Relaxed structures from a DFT study of Pt on Zr's site at the coherent twin boundary through the cations on (111) in ZrN (Fm-3m)

They can include metastable forms and reference structures, such as a clean host or a free molecule. Learned potentials proposed many of the starting structures, and made any amorphous part.

A guest at one site (N126PtZr125), relaxed in r2SCAN:
252
Lattice="9.7285 0 0 -4.8643 8.4252 0 0 0 37.2119" pbc="T T T"
Pt 1.621 0.936 0.536
Zr 1.621 6.553 1.25
Zr 4.805 0.949 1.307
Zr 8.167 0.949 1.307
Zr 0.019 3.686 1.307
Zr 3.224 3.686 1.307
Zr 6.486 3.745 1.285
Zr -1.662 6.598 1.307
Zr 4.905 6.598 1.307
N 6.486 1.851 2.572
N -1.603 4.691 2.572
N 1.621 4.682 2.592
N 4.846 4.691 2.572
N 0.001 7.488 2.592
N 3.242 7.488 2.592
N -0.076 1.916 2.714
N 3.319 1.916 2.714
N -3.243 7.401 2.714
Zr 0.028 0.016 3.876
Zr 3.214 0.016 3.876
Zr 6.486 0.001 3.914
Zr 1.621 2.776 3.876
Zr -0.001 5.616 3.914
Zr 3.244 5.616 3.914
Zr 4.924 2.843 3.965
Zr 8.048 2.843 3.965
Zr 6.486 5.548 3.965
N 1.621 0.936 5.27
N 4.849 0.928 5.27
N 8.123 0.928 5.27
N 0.015 3.735 5.27
N 3.228 3.735 5.27
N 6.486 3.745 5.348
N -1.622 6.571 5.27
N 1.621 6.553 5.262
N 4.865 6.571 5.27
Zr -0.002 1.873 6.589
Zr 3.245 1.873 6.589
Zr 6.486 1.885 6.587
Zr -1.633 4.674 6.587
Zr 1.621 4.692 6.585
Zr 4.876 4.674 6.587
Zr -3.243 7.487 6.589
Zr 0.01 7.484 6.585
Zr 3.233 7.484 6.585
N 0.001 0 7.851
N 3.242 0 7.851
N 6.486 -0.001 7.86
N -1.617 2.806 7.867
N 1.621 2.808 7.851
N 4.86 2.806 7.867
N -3.243 5.622 7.867
N 0.001 5.617 7.86
N 3.242 5.617 7.86
Zr 1.621 0.936 9.258
Zr 4.864 0.934 9.258
Zr 8.108 0.934 9.258
Zr 0.002 3.745 9.258
Zr 3.241 3.745 9.258
Zr 6.486 3.745 9.27
Zr -1.62 6.554 9.258
Zr 1.621 6.553 9.264
Zr 4.863 6.554 9.258
N 3.244 -0.001 10.659
N 6.486 0 10.661
N 9.728 -0.001 10.659
N -1.62 2.807 10.662
N 1.621 2.809 10.659
N 4.862 2.807 10.662
N -3.243 5.619 10.662
N 0 5.617 10.661
N 3.243 5.617 10.661
Zr 0 1.872 11.94
Zr 3.243 1.872 11.94
Zr 6.486 1.871 11.942
Zr -1.621 4.681 11.942
Zr 1.621 4.681 11.946
Zr 4.864 4.681 11.942
Zr -3.243 7.489 11.94
Zr 0.001 7.489 11.946
Zr 3.242 7.489 11.946
N 1.621 0.936 13.245
N 4.864 0.938 13.246
N 8.107 0.938 13.246
N -0.002 3.743 13.246
N 3.244 3.743 13.246
N 6.486 3.745 13.246
N -1.623 6.552 13.246
N 1.621 6.553 13.246
N 4.866 6.552 13.246
Zr 0 0 14.594
Zr 3.243 0 14.594
Zr -1.621 2.808 14.596
Zr 1.621 2.809 14.594
Zr 4.864 2.808 14.596
Zr -3.243 5.617 14.596
Zr 0.002 5.618 14.595
Zr 3.241 5.618 14.595
Zr 1.621 8.423 14.595
N 0.001 1.872 15.916
N 3.242 1.872 15.916
N 6.486 1.872 15.915
N -1.621 4.681 15.915
N 1.621 4.68 15.918
N 4.864 4.681 15.915
N -3.243 7.49 15.916
N -0.001 7.49 15.918
N 3.244 7.49 15.918
Zr 1.621 0.936 17.227
Zr 4.865 0.936 17.227
Zr 8.106 0.936 17.227
Zr -0.001 3.745 17.227
Zr 3.244 3.745 17.227
Zr 6.486 3.745 17.227
Zr -1.621 6.552 17.227
Zr 1.621 6.553 17.226
Zr 4.864 6.552 17.227
N 0 0 18.552
N 3.243 0 18.552
N -1.622 2.809 18.554
N 1.621 2.808 18.552
N 4.865 2.809 18.554
N -3.243 5.616 18.554
N 0.001 5.617 18.554
N 3.242 5.617 18.554
N 1.621 8.424 18.554
Zr 0.001 1.872 19.879
Zr 3.242 1.872 19.879
Zr 6.486 1.873 19.879
Zr -1.622 4.68 19.879
Zr 1.621 4.68 19.88
Zr 4.865 4.68 19.879
Zr -3.243 7.49 19.879
Zr 0 7.489 19.88
Zr 3.243 7.489 19.88
N 1.621 0.936 21.191
N 4.865 0.936 21.191
N 8.107 0.936 21.191
N 0 3.745 21.191
N 3.243 3.745 21.191
N 6.486 3.745 21.191
N -1.621 6.552 21.191
N 1.621 6.553 21.192
N 4.864 6.552 21.191
Zr 0.001 0 22.511
Zr 3.242 0 22.511
Zr 6.486 0 22.511
Zr -1.622 2.808 22.511
Zr 1.621 2.808 22.511
Zr 4.864 2.808 22.511
Zr -3.243 5.617 22.511
Zr 0 5.617 22.511
Zr 3.243 5.617 22.511
N -0.001 1.873 23.859
N 3.244 1.873 23.859
N 6.486 1.872 23.859
N -1.621 4.681 23.859
N 1.621 4.681 23.86
N 4.864 4.681 23.859
N -3.243 7.488 23.859
N 0 7.489 23.86
N 3.242 7.489 23.86
Zr 1.621 0.936 25.163
Zr 4.864 0.937 25.165
Zr 8.107 0.937 25.165
Zr -0.001 3.744 25.165
Zr 3.244 3.744 25.165
Zr 6.486 3.745 25.164
Zr -1.622 6.552 25.165
Zr 1.621 6.553 25.165
Zr 4.865 6.552 25.165
N -0.001 0 26.446
N 3.243 0 26.446
N -1.62 2.808 26.444
N 1.621 2.809 26.446
N 4.863 2.808 26.444
N -3.243 5.618 26.444
N 0.001 5.617 26.445
N 3.242 5.617 26.445
N 1.621 8.424 26.445
Zr 0.001 1.872 27.845
Zr 3.242 1.872 27.845
Zr 6.486 1.874 27.845
Zr -1.623 4.68 27.845
Zr 1.621 4.68 27.847
Zr 4.865 4.68 27.845
Zr -3.243 7.49 27.845
Zr 0 7.489 27.847
Zr 3.243 7.489 27.847
N 6.486 0 29.248
N 1.621 2.81 29.248
N 4.866 2.809 29.243
N 8.105 2.809 29.243
N 0 5.617 29.248
N 3.243 5.617 29.248
N 6.486 5.615 29.243
N -1.62 8.424 29.248
N 4.863 8.424 29.248
Zr 1.621 0.936 30.52
Zr 4.866 0.942 30.518
Zr 8.105 0.942 30.518
Zr -0.006 3.743 30.518
Zr 3.249 3.743 30.518
Zr 6.486 3.745 30.539
Zr -1.626 6.548 30.518
Zr 4.868 6.548 30.518
Zr 1.621 6.553 30.514
N 0.001 1.871 31.834
N 3.241 1.871 31.834
N 6.486 1.865 31.823
N -1.615 4.684 31.823
N 1.621 4.682 31.819
N 4.858 4.684 31.823
N -3.243 7.491 31.834
N 0.001 7.488 31.819
N 3.241 7.488 31.819
Zr 6.486 0.007 33.184
Zr 1.621 2.814 33.184
Zr 4.875 2.815 33.175
Zr 8.096 2.815 33.175
Zr -0.006 5.613 33.184
Zr 3.249 5.613 33.184
Zr 6.486 5.604 33.175
Zr -1.617 8.423 33.184
Zr 4.86 8.423 33.184
N 1.621 0.936 34.482
N 4.85 0.948 34.512
N 8.122 0.948 34.512
N -0.003 3.726 34.512
N 3.246 3.726 34.512
N 6.486 3.745 34.522
N -1.639 6.559 34.512
N 1.621 6.553 34.489
N 4.882 6.559 34.512
Zr -0.026 1.887 35.801
Zr 3.269 1.887 35.801
Zr 6.486 1.86 35.832
Zr -1.611 4.687 35.832
Zr 1.621 4.708 35.764
Zr 4.854 4.687 35.832
Zr -3.243 7.459 35.801
Zr 0.024 7.475 35.764
Zr 3.219 7.475 35.764
N 1.621 3.018 37.113
N -1.44 8.32 37.113
N 4.683 8.32 37.113
N 6.486 0.007 37.168
N -1.613 2.804 37.16
N 4.856 2.804 37.16
N -3.243 5.626 37.16
N -0.006 5.613 37.168
N 3.249 5.613 37.168

A guest at one site (N126PtZr125), relaxed in r2SCAN:
252
Lattice="9.7285 0 0 -4.8643 8.4252 0 0 0 37.2119" pbc="T T T"
Zr 1.622 0.937 1.252
Zr 4.864 0.942 1.263
Zr 8.108 0.942 1.263
Zr -0.004 3.743 1.263
Zr 3.247 3.743 1.263
Zr 6.486 3.746 1.264
Zr -1.625 6.552 1.263
Zr 1.622 6.554 1.256
Zr 4.869 6.552 1.263
N 0.002 1.873 2.581
N 3.242 1.873 2.581
N 6.486 1.869 2.572
N -1.617 4.684 2.572
N 1.622 4.681 2.564
N 4.861 4.684 2.572
N -3.243 7.492 2.581
N 0 7.491 2.564
N 3.244 7.491 2.564
Zr 0.002 0.002 3.904
Zr 3.242 0.002 3.904
Zr 1.622 2.808 3.904
Zr 4.878 2.817 3.895
Zr 8.094 2.817 3.895
Zr 0.004 5.62 3.899
Zr 3.24 5.62 3.899
Zr 6.486 5.603 3.895
Zr 1.622 8.422 3.899
N 1.622 0.937 5.245
N 1.622 6.554 5.222
N 4.85 0.953 5.253
N 8.122 0.953 5.253
N -0.006 3.725 5.253
N 3.249 3.725 5.253
N 6.486 3.746 5.262
N -1.642 6.559 5.253
N 4.886 6.559 5.253
Zr 1.622 4.716 6.513
Zr 0.03 7.473 6.513
Zr 3.213 7.473 6.513
Zr -0.008 1.878 6.556
Zr 3.251 1.878 6.556
Zr 6.486 1.869 6.56
Zr -1.617 4.684 6.56
Zr 4.861 4.684 6.56
Zr -3.243 7.481 6.556
N 6.486 0.001 7.848
N 1.622 2.996 7.834
N 0.001 5.618 7.848
N 3.243 5.618 7.848
N -1.46 8.333 7.834
N 4.704 8.333 7.833
N -1.599 2.797 7.856
N 4.842 2.797 7.856
N -3.243 5.644 7.856
Pt 1.622 0.938 8.594
Zr 6.486 3.746 9.246
Zr 4.849 0.904 9.269
Zr 8.124 0.904 9.269
Zr 0.037 3.748 9.269
Zr 3.207 3.748 9.269
Zr -1.6 6.585 9.269
Zr 1.622 6.554 9.254
Zr 4.844 6.585 9.269
N -1.602 2.799 10.644
N 4.846 2.799 10.644
N -3.242 5.64 10.644
N 6.486 0.006 10.654
N 1.622 2.913 10.73
N -0.003 5.616 10.654
N 3.247 5.616 10.654
N -1.531 8.375 10.73
N 4.775 8.375 10.73
Zr 0.034 1.854 11.896
Zr 3.21 1.854 11.896
Zr 6.486 1.875 11.936
Zr -1.622 4.681 11.936
Zr 4.866 4.681 11.936
Zr -3.242 7.529 11.896
Zr 1.622 4.721 11.974
Zr 0.034 7.471 11.974
Zr 3.209 7.471 11.974
N 1.622 0.937 13.248
N 4.859 0.945 13.249
N 8.114 0.945 13.249
N -0.003 3.737 13.249
N 3.247 3.737 13.249
N 6.486 3.746 13.238
N -1.63 6.556 13.249
N 4.874 6.556 13.249
N 1.622 6.554 13.307
Zr 0.005 0.004 14.586
Zr 3.239 0.004 14.586
Zr 1.622 2.804 14.586
Zr 4.873 2.815 14.592
Zr 8.099 2.815 14.592
Zr 0.006 5.621 14.607
Zr 3.238 5.621 14.607
Zr 6.486 5.608 14.592
Zr 1.622 8.42 14.607
N 0.003 1.872 15.908
N 3.24 1.872 15.908
N 6.486 1.874 15.917
N -1.622 4.682 15.917
N 1.622 4.675 15.922
N 4.865 4.682 15.917
N -3.242 7.494 15.908
N -0.006 7.494 15.922
N 3.25 7.494 15.922
Zr 1.622 0.937 17.233
Zr 4.864 0.941 17.227
Zr 8.108 0.941 17.227
Zr -0.003 3.743 17.227
Zr 3.246 3.743 17.227
Zr 6.486 3.746 17.234
Zr -1.625 6.553 17.227
Zr 1.622 6.554 17.242
Zr 4.868 6.553 17.227
N 3.245 0 18.555
N 6.486 0.003 18.557
N 9.727 0 18.555
N -1.621 2.81 18.559
N 1.622 2.812 18.555
N 4.864 2.81 18.559
N -3.242 5.618 18.559
N -0.001 5.617 18.557
N 3.244 5.617 18.557
Zr 0.001 1.873 19.883
Zr 3.243 1.873 19.883
Zr 6.486 1.872 19.882
Zr -1.619 4.683 19.882
Zr 1.622 4.68 19.887
Zr 4.863 4.683 19.882
Zr -3.242 7.491 19.883
Zr -0.001 7.491 19.887
Zr 3.245 7.491 19.887
N 1.622 0.937 21.196
N 4.865 0.939 21.195
N 8.108 0.939 21.195
N -0.001 3.745 21.195
N 3.244 3.745 21.195
N 6.486 3.746 21.193
N -1.622 6.554 21.195
N 1.622 6.554 21.193
N 4.866 6.554 21.195
Zr 0 0.001 22.513
Zr 3.244 0.001 22.513
Zr 6.486 0 22.514
Zr -1.62 2.809 22.514
Zr 1.622 2.811 22.513
Zr 4.864 2.809 22.514
Zr -3.242 5.619 22.514
Zr 0.001 5.618 22.514
Zr 3.242 5.618 22.514
N 0.001 1.873 23.866
N 3.242 1.873 23.866
N 6.486 1.873 23.864
N -1.621 4.682 23.864
N 1.622 4.681 23.867
N 4.864 4.682 23.864
N -3.243 7.491 23.866
N -0.001 7.491 23.867
N 3.244 7.491 23.867
Zr 1.622 0.937 25.172
Zr 4.865 0.938 25.174
Zr 8.107 0.938 25.174
Zr 0 3.746 25.174
Zr 3.244 3.746 25.174
Zr 6.486 3.746 25.17
Zr -1.621 6.553 25.174
Zr 1.622 6.554 25.173
Zr 4.865 6.553 25.174
N 0 0.001 26.449
N 3.243 0.001 26.449
N -1.622 2.81 26.45
N 1.622 2.81 26.449
N 4.865 2.81 26.45
N -3.243 5.617 26.45
N 6.486 0.001 26.45
N 0 5.618 26.45
N 3.243 5.618 26.45
Zr 0 1.874 27.851
Zr 3.243 1.874 27.851
Zr 6.486 1.873 27.85
Zr -1.621 4.682 27.85
Zr 1.622 4.683 27.85
Zr 4.864 4.682 27.85
Zr -3.243 7.49 27.851
Zr 0.001 7.49 27.85
Zr 3.242 7.49 27.85
N -0.001 0.001 29.252
N 3.244 0.001 29.252
N 6.486 0.001 29.251
N -1.622 2.81 29.251
N 1.622 2.811 29.252
N 4.865 2.81 29.251
N -3.243 5.617 29.251
N 0.001 5.618 29.251
N 3.243 5.618 29.251
Zr 1.622 0.937 30.529
Zr 4.866 0.938 30.532
Zr 8.106 0.938 30.532
Zr 0 3.746 30.532
Zr 3.244 3.746 30.532
Zr 6.486 3.746 30.535
Zr -1.621 6.553 30.532
Zr 1.622 6.554 30.538
Zr 4.864 6.553 30.532
N 0.003 1.872 31.84
N 3.241 1.872 31.84
N 6.486 1.872 31.839
N -1.62 4.683 31.839
N 1.622 4.679 31.837
N 4.863 4.683 31.839
N -3.243 7.493 31.84
N -0.002 7.492 31.837
N 3.246 7.492 31.837
Zr 6.486 -0.001 33.186
Zr -1.623 2.811 33.186
Zr 1.622 2.815 33.189
Zr 4.866 2.811 33.186
Zr -3.243 5.616 33.186
Zr 0.002 5.619 33.186
Zr 3.242 5.619 33.186
Zr -1.617 8.424 33.189
Zr 4.86 8.424 33.189
N 1.622 0.937 34.502
N 4.863 0.939 34.508
N 8.109 0.939 34.508
N -0.001 3.744 34.508
N 3.244 3.744 34.508
N 6.486 3.746 34.512
N -1.623 6.554 34.508
N 1.622 6.554 34.511
N 4.867 6.554 34.508
Zr 0.003 1.872 35.823
Zr 3.24 1.872 35.823
Zr 6.486 1.87 35.821
Zr -1.619 4.683 35.821
Zr 1.622 4.681 35.821
Zr 4.862 4.683 35.821
Zr -3.243 7.494 35.823
Zr -0.001 7.491 35.821
Zr 3.244 7.491 35.821
N -1.623 2.81 37.144
N 4.866 2.81 37.144
N -3.243 5.616 37.144
N 3.246 -0.001 37.15
N 6.486 0 37.151
N 9.725 -0.001 37.15
N 1.622 2.813 37.15
N 0.001 5.618 37.151
N 3.242 5.618 37.151

A guest at one site (N126PtZr125), relaxed in r2SCAN:
252
Lattice="9.7285 0 0 -4.8643 8.4252 0 0 0 37.2119" pbc="T T T"
Zr 8.107 0.931 1.244
Zr -1.622 6.515 1.232
Zr 1.615 0.938 1.259
Zr 4.871 0.938 1.259
Zr -0.006 3.739 1.258
Zr 3.243 3.739 1.262
Zr 6.491 3.739 1.258
Zr 1.621 6.545 1.262
Zr 4.864 6.545 1.262
N 0.014 1.879 2.594
N 3.243 1.857 2.573
N 6.471 1.879 2.594
N 1.623 4.642 2.593
N 4.863 4.642 2.593
N -1.622 4.669 2.597
N -3.237 7.483 2.568
N -0.006 7.483 2.568
N 3.243 7.509 2.556
Zr -1.622 8.333 3.803
Zr 1.652 2.812 3.937
Zr 4.833 2.812 3.937
Zr 8.107 2.793 3.905
Zr 0.016 5.613 3.908
Zr 6.469 5.613 3.908
Zr 3.243 5.655 3.852
Zr 1.651 8.401 3.859
Zr 4.834 8.401 3.859
N 1.371 0.899 5.189
N 5.114 0.899 5.189
N 3.243 3.942 5.204
N 8.107 0.946 5.261
N 0.012 3.734 5.268
N 6.473 3.734 5.268
N -1.622 6.539 5.255
N 1.617 6.555 5.262
N 4.869 6.555 5.262
Pt 3.243 1.415 5.907
Zr 3.243 7.497 6.544
Zr 0.048 1.904 6.633
Zr 6.437 1.904 6.633
Zr 1.653 4.638 6.598
Zr 4.832 4.638 6.598
Zr -1.622 4.689 6.581
Zr -3.21 7.522 6.601
Zr -0.033 7.522 6.601
N -3.255 5.642 7.841
N 0.012 5.642 7.841
N 0.015 0.011 7.852
N 6.471 0.011 7.852
N 8.107 2.804 7.852
N 1.552 2.875 7.92
N 4.933 2.875 7.92
N 3.243 5.621 7.86
N -1.622 8.329 7.97
Zr 1.645 0.958 9.243
Zr 4.84 0.958 9.243
Zr 3.243 3.729 9.232
Zr 8.107 0.93 9.257
Zr -0.021 3.772 9.289
Zr 6.507 3.772 9.289
Zr -1.622 6.534 9.298
Zr 1.634 6.569 9.256
Zr 4.852 6.569 9.256
N 0.004 0.011 10.666
N 3.243 0.001 10.683
N 6.482 0.011 10.666
N -1.622 2.81 10.669
N 1.614 2.822 10.671
N 4.871 2.822 10.671
N -3.249 5.627 10.668
N 0.006 5.627 10.668
N 3.243 5.622 10.665
Zr -0.001 1.876 11.925
Zr 3.243 1.88 11.936
Zr 6.486 1.876 11.925
Zr 1.624 4.691 11.925
Zr 4.861 4.691 11.925
Zr -3.247 7.498 11.927
Zr 0.004 7.498 11.927
Zr 3.243 7.498 11.947
Zr -1.622 4.689 11.965
N 1.621 0.944 13.247
N 4.864 0.944 13.247
N 8.107 0.945 13.247
N 0.005 3.748 13.246
N 6.48 3.748 13.246
N 3.243 3.752 13.246
N -1.622 6.567 13.248
N 1.62 6.56 13.247
N 4.865 6.56 13.247
Zr 0.002 0.008 14.6
Zr 3.243 0.002 14.599
Zr 6.483 0.008 14.6
Zr -1.622 2.811 14.602
Zr 1.617 2.819 14.599
Zr 4.869 2.819 14.599
Zr -3.247 5.626 14.603
Zr 0.004 5.626 14.603
Zr 3.243 5.621 14.601
N 0.001 1.878 15.917
N 3.243 1.879 15.91
N 6.485 1.878 15.917
N -1.622 4.687 15.914
N 1.622 4.686 15.917
N 4.863 4.686 15.917
N -3.243 7.496 15.917
N 0 7.496 15.917
N 3.243 7.496 15.913
Zr 1.621 0.942 17.227
Zr 4.864 0.942 17.227
Zr 8.107 0.944 17.227
Zr 0.001 3.749 17.227
Zr 6.484 3.749 17.227
Zr 3.243 3.75 17.226
Zr -1.622 6.56 17.227
Zr 1.62 6.558 17.226
Zr 4.866 6.558 17.226
N -0.001 0.004 18.555
N 3.243 0.005 18.555
N 6.487 0.004 18.555
N -1.622 2.814 18.556
N 1.621 2.813 18.555
N 4.864 2.813 18.555
N -3.242 5.621 18.555
N -0.001 5.621 18.555
N 3.243 5.623 18.554
Zr 0 1.876 19.883
Zr 3.243 1.877 19.88
Zr 6.485 1.876 19.883
Zr -1.622 4.685 19.881
Zr 1.622 4.685 19.883
Zr 4.864 4.685 19.883
Zr -3.243 7.494 19.883
Zr 0 7.494 19.883
Zr 3.243 7.493 19.881
N 1.622 0.94 21.193
N 4.864 0.94 21.193
N 8.107 0.94 21.193
N 0 3.748 21.192
N 3.243 3.747 21.193
N 6.486 3.748 21.192
N -1.622 6.556 21.192
N 1.621 6.557 21.193
N 4.864 6.557 21.193
Zr -0.002 0.002 22.513
Zr 3.243 0.004 22.512
Zr 6.487 0.002 22.513
Zr -1.622 2.813 22.513
Zr 1.622 2.811 22.512
Zr 4.863 2.811 22.512
Zr -3.242 5.619 22.513
Zr -0.001 5.619 22.513
Zr 3.243 5.621 22.512
N 0.001 1.874 23.862
N 3.243 1.874 23.864
N 6.485 1.874 23.862
N -1.622 4.683 23.863
N 1.622 4.683 23.862
N 4.863 4.683 23.862
N -3.243 7.492 23.862
N 0 7.492 23.862
N 3.243 7.491 23.863
Zr 1.621 0.938 25.17
Zr 4.864 0.938 25.17
Zr 8.107 0.938 25.168
Zr -0.001 3.747 25.167
Zr 3.243 3.746 25.169
Zr 6.487 3.747 25.167
Zr -1.622 6.553 25.167
Zr 1.621 6.554 25.167
Zr 4.864 6.554 25.167
N 0 0 26.449
N 3.243 0.001 26.448
N 6.486 0 26.449
N -1.622 2.809 26.45
N 1.621 2.809 26.449
N 4.865 2.809 26.449
N -3.243 5.618 26.449
N 0 5.618 26.449
N 3.243 5.619 26.448
Zr 0 1.872 27.849
Zr 3.243 1.872 27.849
Zr 6.486 1.872 27.849
Zr 1.622 4.68 27.849
Zr 4.864 4.68 27.849
Zr -3.242 7.489 27.849
Zr -0.001 7.489 27.849
Zr -1.622 4.68 27.851
Zr 3.243 7.489 27.85
N 3.243 5.615 29.247
N 1.622 2.807 29.252
N 4.863 2.807 29.252
N 8.107 2.806 29.251
N 0.001 5.616 29.251
N 6.485 5.616 29.251
N -4.864 8.423 29.25
N -1.622 8.424 29.25
N 1.621 8.423 29.25
Zr 1.621 0.933 30.525
Zr 4.865 0.933 30.525
Zr 8.107 0.933 30.525
Zr -0.001 3.743 30.522
Zr 3.243 3.745 30.528
Zr 6.486 3.743 30.522
Zr 1.623 6.55 30.524
Zr 4.862 6.55 30.524
Zr -1.622 6.55 30.525
N 0 1.872 31.835
N 3.243 1.866 31.829
N 6.485 1.872 31.835
N -1.622 4.674 31.835
N 1.619 4.675 31.836
N 4.867 4.675 31.836
N -3.239 7.488 31.834
N -0.004 7.488 31.834
N 3.243 7.488 31.834
Zr 3.243 0.001 33.191
Zr 1.626 2.801 33.187
Zr 4.859 2.801 33.187
Zr 8.107 2.802 33.19
Zr 0.003 5.617 33.187
Zr 3.243 5.616 33.187
Zr 6.483 5.617 33.187
Zr 1.622 8.417 33.186
Zr 4.864 8.417 33.186
N 1.618 0.932 34.503
N 4.868 0.932 34.503
N 8.107 0.934 34.503
N -0.002 3.741 34.498
N 3.243 3.744 34.505
N 6.488 3.741 34.498
N -1.622 6.543 34.502
N 1.622 6.545 34.508
N 4.863 6.545 34.508
Zr 0 1.872 35.818
Zr 3.243 1.865 35.819
Zr 6.485 1.872 35.818
Zr -1.622 4.673 35.824
Zr 1.616 4.671 35.817
Zr 4.87 4.671 35.817
Zr -3.242 7.484 35.81
Zr -0.002 7.484 35.81
Zr 3.243 7.487 35.803
N 1.624 2.805 37.149
N 4.862 2.805 37.149
N 8.107 2.802 37.144
N 0.008 5.61 37.134
N 3.243 5.612 37.131
N 6.477 5.61 37.134
N -1.622 8.416 37.148
N 1.62 8.416 37.133
N 4.865 8.416 37.133
